Relaxed point defects in V2GaC (P63/mmc)

Each is one defect in a periodic cell, named by the atoms that it adds and removes. Nearby atoms may have rearranged, and its site needn't be the most stable one. Unless it was free, the lattice is the bulk crystal's, which may come from another functional.

One C vacancy (C23Ga24V48), relaxed in r2SCAN:
95
Lattice="-8.7486 -5.051 0 8.7486 -5.051 0 0 0 12.7859" pbc="T T T"
C -1.453 -7.585 0
C 1.453 -7.585 0
C -5.842 -5.051 0
C -2.916 -5.051 0
C 0 -5.051 0
C 2.916 -5.051 0
C 5.842 -5.051 0
C -4.374 -2.526 0
C -1.453 -2.517 0
C 1.453 -2.517 0
C 4.374 -2.526 0
V 0 -8.451 1.098
V -4.382 -5.89 1.095
V -1.457 -5.901 1.095
V 1.457 -5.901 1.095
V 4.382 -5.89 1.095
V -5.847 -3.376 1.094
V -2.91 -3.362 1.095
V 0 -3.351 1.094
V 2.91 -3.362 1.095
V 5.847 -3.376 1.094
V -1.43 -0.826 1.098
V 1.43 -0.826 1.098
Ga 0 -6.763 3.187
Ga -2.919 -6.74 3.193
Ga 2.919 -6.74 3.193
Ga -7.296 -4.213 3.206
Ga -4.377 -4.204 3.193
Ga -1.452 -4.209 3.193
Ga 1.452 -4.209 3.193
Ga 4.377 -4.204 3.193
Ga 7.296 -4.213 3.206
Ga -2.891 -1.669 3.187
Ga 0 -1.677 3.206
Ga 2.891 -1.669 3.187
V 0 -8.415 5.296
V -4.373 -5.892 5.289
V -1.459 -5.892 5.289
V 1.459 -5.892 5.289
V 4.373 -5.892 5.289
V -5.829 -3.365 5.296
V -2.916 -3.368 5.289
V 0 -3.372 5.296
V 2.916 -3.368 5.289
V 5.829 -3.365 5.296
V -1.461 -0.844 5.296
V 1.461 -0.844 5.296
C -1.46 -7.573 6.393
C 1.46 -7.573 6.393
C -5.829 -5.051 6.393
C -2.916 -5.051 6.393
C 0 -5.051 6.393
C 2.916 -5.051 6.393
C 5.829 -5.051 6.393
C -4.374 -2.526 6.393
C -1.46 -2.529 6.393
C 1.46 -2.529 6.393
C 4.374 -2.526 6.393
C 0 0 6.393
V -2.916 -6.734 7.497
V 0 -6.73 7.49
V 2.916 -6.734 7.497
V -7.287 -4.207 7.49
V -4.373 -4.21 7.497
V -1.459 -4.21 7.497
V 1.459 -4.21 7.497
V 4.373 -4.21 7.497
V 7.287 -4.207 7.49
V -2.92 -1.686 7.49
V 0 -1.687 7.49
V 2.92 -1.686 7.49
Ga 0 -8.425 9.58
Ga -4.377 -5.898 9.593
Ga -1.452 -5.893 9.593
Ga 1.452 -5.893 9.593
Ga 4.377 -5.898 9.593
Ga -5.857 -3.382 9.599
Ga -2.919 -3.362 9.593
Ga 2.919 -3.362 9.593
Ga 5.857 -3.382 9.599
Ga 0 -3.339 9.599
Ga -1.452 -0.839 9.58
Ga 1.452 -0.839 9.58
V 0 -6.751 11.692
V -2.91 -6.74 11.691
V 2.91 -6.74 11.691
V -7.319 -4.225 11.688
V -4.382 -4.212 11.691
V -1.457 -4.201 11.691
V 1.457 -4.201 11.691
V 4.382 -4.212 11.691
V 7.319 -4.225 11.688
V -2.902 -1.675 11.692
V 0 -1.651 11.688
V 2.902 -1.675 11.692
